Relaxed surfaces of CdFeO3 (Pnma)

Miller indices refer to the conventional cell with roughly a = 5.3 Å, b = 7.5 Å, c = 5.2 Å. A slab's termination, or an adsorbate's site, needn't be the most stable one. Unless it was free, the lattice is the bulk crystal's, which may come from another functional.

A (100) slab (16 Cd, 16 Fe and 48 O atoms), relaxed in r2SCAN:
80
Lattice="5.2546 0 0 0 14.9784 0 0 0 24.5708" pbc="T T F"
O 3.741 3.901 7.352
O 3.741 7.332 7.352
O 3.741 11.39 7.351
O 3.741 14.822 7.351
O 0.419 5.617 8.033
O 0.419 13.106 8.032
Cd 2.743 1.872 8.165
Cd 2.743 9.362 8.165
O 5.011 1.872 8.343
Fe 5.148 3.819 8.335
Cd 2.63 5.617 8.323
Fe 5.148 7.415 8.335
O 5.011 9.361 8.343
Fe 5.148 11.308 8.334
Cd 2.63 13.106 8.322
Fe 5.148 14.904 8.334
O 1.576 0.213 9.155
O 1.577 3.531 9.156
O 1.577 7.703 9.156
O 1.576 11.021 9.155
O 4.174 4.087 9.973
O 4.174 7.147 9.973
O 4.174 11.576 9.972
O 4.174 14.636 9.972
Cd 0.04 1.872 10.69
Cd 0.04 9.362 10.69
O 2.173 5.617 10.848
O 2.173 13.106 10.847
O 3.069 1.872 10.932
Fe 2.584 3.761 10.895
Fe 2.584 7.473 10.895
O 3.069 9.362 10.932
Fe 2.584 11.25 10.895
Fe 2.584 14.962 10.895
Cd 5.201 5.617 11.29
Cd 5.201 13.106 11.29
O 1.115 0.32 11.92
O 1.115 3.424 11.92
O 1.115 7.81 11.92
O 1.115 10.913 11.92
O 3.73 4.066 12.64
O 3.73 7.167 12.64
O 3.732 11.557 12.64
O 3.732 14.656 12.64
Cd 2.557 1.872 13.277
Cd 2.557 9.362 13.277
O 0.412 5.617 13.625
O 0.413 13.106 13.627
Fe 5.196 0.034 13.68
O 4.776 1.872 13.682
Fe 5.196 3.711 13.679
Fe 5.196 7.523 13.679
O 4.776 9.362 13.682
Fe 5.196 11.2 13.68
Cd 2.646 5.617 13.862
Cd 2.646 13.106 13.863
O 1.526 0.348 14.596
O 1.526 3.397 14.596
O 1.526 7.837 14.596
O 1.526 10.886 14.596
O 4.192 3.946 15.415
O 4.192 7.288 15.415
O 4.192 11.434 15.415
O 4.192 14.778 15.415
Fe 2.506 0.082 16.237
Fe 2.506 3.662 16.237
O 2.366 5.617 16.189
Fe 2.506 7.572 16.237
Fe 2.506 11.151 16.237
O 2.366 13.106 16.189
Cd 5.243 1.872 16.264
Cd 5.243 9.362 16.264
Cd 0.105 5.617 16.377
Cd 0.105 13.106 16.378
O 3.027 1.872 16.522
O 3.027 9.361 16.522
O 1.1 0.153 17.222
O 1.1 3.591 17.222
O 1.1 7.643 17.222
O 1.1 11.08 17.222

A (001) slab (16 Cd, 16 Fe and 48 O atoms), relaxed in r2SCAN:
80
Lattice="5.3077 0 0 0 14.9784 0 0 0 24.3979" pbc="T T F"
O 4.251 0.079 7.379
O 4.251 3.666 7.379
O 4.25 7.568 7.379
O 4.25 11.155 7.379
O 2.473 5.617 7.735
O 2.473 13.106 7.735
Cd 0.006 5.617 8.016
Cd 0.006 13.106 8.016
Cd 0.091 1.872 8.173
Cd 0.091 9.361 8.173
O 2.397 1.872 8.348
Fe 2.781 3.831 8.301
Fe 2.781 7.403 8.302
O 2.397 9.361 8.348
Fe 2.781 11.32 8.302
Fe 2.781 14.892 8.301
O 1.105 3.994 9.201
O 1.105 7.24 9.201
O 1.105 11.483 9.201
O 1.105 14.729 9.201
O 3.735 4.049 9.938
O 3.735 7.185 9.938
O 3.735 11.538 9.938
O 3.735 14.674 9.938
O 5.111 1.872 10.446
O 5.111 9.361 10.447
Fe 0.055 0.003 10.845
Cd 2.82 1.872 10.812
Fe 0.055 3.742 10.845
Fe 0.055 7.492 10.845
Cd 2.82 9.361 10.812
Fe 0.055 11.231 10.845
Cd 2.471 5.617 10.912
Cd 2.471 13.106 10.912
O 0.177 5.617 11.286
O 0.177 13.106 11.286
O 1.54 0.334 11.854
O 1.54 3.41 11.854
O 1.54 7.824 11.854
O 1.54 10.899 11.854
O 4.194 0.334 12.544
O 4.194 3.41 12.544
O 4.194 7.824 12.544
O 4.194 10.899 12.544
O 2.83 5.617 13.112
O 2.83 13.106 13.112
Cd 5.125 5.617 13.486
Cd 5.125 13.106 13.486
Fe 2.709 0.003 13.553
Cd 0.166 1.872 13.586
Fe 2.709 3.742 13.553
Fe 2.709 7.492 13.553
Cd 0.166 9.361 13.586
Fe 2.709 11.231 13.553
O 2.457 1.872 13.952
O 2.457 9.361 13.951
O 1.081 4.049 14.46
O 1.081 7.185 14.46
O 1.081 11.538 14.46
O 1.081 14.674 14.46
O 3.759 3.994 15.196
O 3.759 7.24 15.197
O 3.759 11.483 15.197
O 3.759 14.729 15.196
O 5.05 1.872 16.05
O 5.05 9.361 16.05
Fe 0.128 3.831 16.096
Fe 0.128 7.403 16.096
Fe 0.128 11.32 16.096
Fe 0.128 14.892 16.096
Cd 2.745 1.872 16.225
Cd 2.744 9.361 16.225
Cd 2.66 5.617 16.382
Cd 2.66 13.106 16.382
O 5.127 5.617 16.663
O 5.127 13.106 16.663
O 1.597 0.079 17.019
O 1.597 3.666 17.019
O 1.596 7.568 17.019
O 1.596 11.155 17.019

A (010) slab (8 Cd, 8 Fe and 24 O atoms, net moment 0.5 μB), relaxed in r2SCAN with the first 14 atoms held:
40
Lattice="5.2546 0 0 0 5.3077 0 0 0 27.8219" pbc="T T F"
O 1.065 1.114 12.476
O 1.562 3.767 12.476
Fe 5.253 2.649 12.799
Fe 2.628 5.303 12.799
O 3.695 1.538 13.143
O 4.187 4.192 13.143
Cd 5.215 0.196 14.679
O 0.433 2.529 14.679
Cd 2.667 2.85 14.679
O 2.195 5.183 14.679
O 3.695 1.538 16.216
O 4.187 4.192 16.216
Fe 5.253 2.649 16.559
Fe 2.628 5.303 16.559
O 0.394 2.447 7.228
O 2.233 5.101 7.228
Cd 0.088 0.231 7.368
Cd 2.539 2.885 7.368
O 3.629 1.497 8.637
O 4.253 4.151 8.637
Fe 5.25 2.637 9.054
Fe 2.632 5.29 9.054
O 1.019 1.15 9.445
O 1.608 3.804 9.445
O 3.113 0.167 10.873
O 4.769 2.82 10.873
Cd 2.579 2.437 10.96
Cd 0.048 5.09 10.96
O 1.058 1.088 16.891
O 1.569 3.741 16.891
O 3.117 0.124 18.348
O 4.765 2.778 18.348
Cd 2.548 2.499 18.545
Cd 0.079 5.153 18.545
O 1.211 1.244 20.031
O 1.416 3.898 20.031
Fe 5.175 2.599 20.243
Fe 2.706 5.253 20.243
O 3.841 1.427 20.59
O 4.04 4.081 20.59

A (011) slab (24 Cd, 24 Fe and 72 O atoms), relaxed in r2SCAN:
120
Lattice="5.3077 0 0 0 18.2974 0 0 0 28.7269" pbc="T T F"
O 2.696 7.382 7.509
O 2.696 16.531 7.509
Fe 2.549 8.858 8.328
Fe 2.549 18.007 8.328
O 2.888 1.454 8.378
O 2.888 10.603 8.378
Cd 5.128 1.738 8.918
Cd 2.849 5.74 8.885
O 0.804 8.857 8.864
Cd 5.128 10.887 8.918
Cd 2.849 14.889 8.885
O 0.804 18.005 8.864
O 1.531 3.93 8.969
O 1.531 13.079 8.969
O 4.086 3.774 9.237
O 4.086 12.922 9.237
O 3.742 8.527 9.657
O 3.742 17.676 9.657
Fe 2.643 2.919 9.862
Fe 2.643 12.068 9.862
Fe 5.276 7.73 10.185
Fe 5.276 16.878 10.185
O 1.436 6.745 10.493
O 1.436 15.894 10.493
O 1.214 2.031 10.672
O 1.214 11.18 10.672
Cd 0.204 4.518 10.839
O 4.195 6.326 10.821
Cd 0.203 13.666 10.839
O 4.194 15.475 10.82
O 3.805 1.892 11.112
O 3.806 11.041 11.112
Cd 2.468 0.122 11.337
Cd 2.468 9.271 11.337
O 2.484 4.424 11.464
O 2.484 13.573 11.464
O 0.188 8.899 11.686
O 0.188 18.048 11.686
Fe 2.641 6.099 12.101
Fe 2.641 15.247 12.101
Fe 5.304 1.554 12.184
Fe 5.305 10.703 12.184
O 5.228 3.305 12.789
O 2.873 7.759 12.834
O 5.228 12.454 12.789
O 2.873 16.908 12.834
O 1.079 5.822 13.239
O 1.079 14.971 13.239
Cd 2.853 3.119 13.256
Cd 2.854 12.267 13.256
O 1.596 1.257 13.362
O 1.596 10.405 13.362
Cd 5.085 7.65 13.488
Cd 5.085 16.798 13.488
O 3.822 5.452 13.63
O 3.822 14.601 13.63
O 4.157 0.939 13.758
O 4.157 10.088 13.758
Fe 0.018 4.602 14.235
Fe 0.018 13.751 14.235
Fe 2.672 0.162 14.492
Fe 2.672 9.311 14.492
O 1.504 3.825 14.969
O 1.504 12.973 14.969
O 1.168 8.46 15.097
O 1.168 17.609 15.097
Cd 2.431 6.263 15.239
Cd 2.431 15.412 15.239
O 4.249 3.507 15.365
O 4.249 12.656 15.365
Cd 0.2 1.645 15.471
O 3.733 8.091 15.488
Cd 0.2 10.794 15.471
O 3.733 17.239 15.488
O 2.574 1.459 15.938
O 0.219 6.153 15.893
O 2.574 10.607 15.938
O 0.219 15.302 15.893
Fe 2.651 3.21 16.543
Fe 2.651 12.358 16.543
Fe 5.295 7.814 16.626
Fe 5.295 16.963 16.626
O 2.842 5.013 17.041
O 2.842 14.162 17.041
O 5.138 0.34 17.263
O 5.138 9.488 17.263
Cd 5.122 4.642 17.39
Cd 5.122 13.79 17.39
O 1.152 2.872 17.615
O 1.152 12.021 17.615
Cd 2.857 0.246 17.887
O 1.541 7.587 17.906
Cd 2.857 9.395 17.888
O 1.541 16.735 17.906
O 3.868 2.733 18.055
O 3.868 11.882 18.055
O 4.09 7.167 18.234
O 4.09 16.316 18.234
Fe 2.622 6.183 18.542
Fe 2.622 15.331 18.541
Fe 5.296 1.845 18.865
Fe 5.296 10.994 18.865
O 1.088 5.385 19.07
O 1.088 14.534 19.07
O 1.432 0.99 19.49
O 1.432 10.139 19.49
O 4.185 0.834 19.758
Cd 2.474 3.026 19.809
Cd 0.196 8.172 19.842
O 4.185 9.983 19.758
Cd 2.474 12.175 19.809
Cd 0.196 17.321 19.842
O 3.458 5.056 19.863
O 3.458 14.205 19.863
O 0.234 3.31 20.349
O 0.234 12.458 20.349
Fe 5.203 5.055 20.399
Fe 5.203 14.203 20.399
O 0.042 6.53 21.218
O 0.042 15.679 21.218
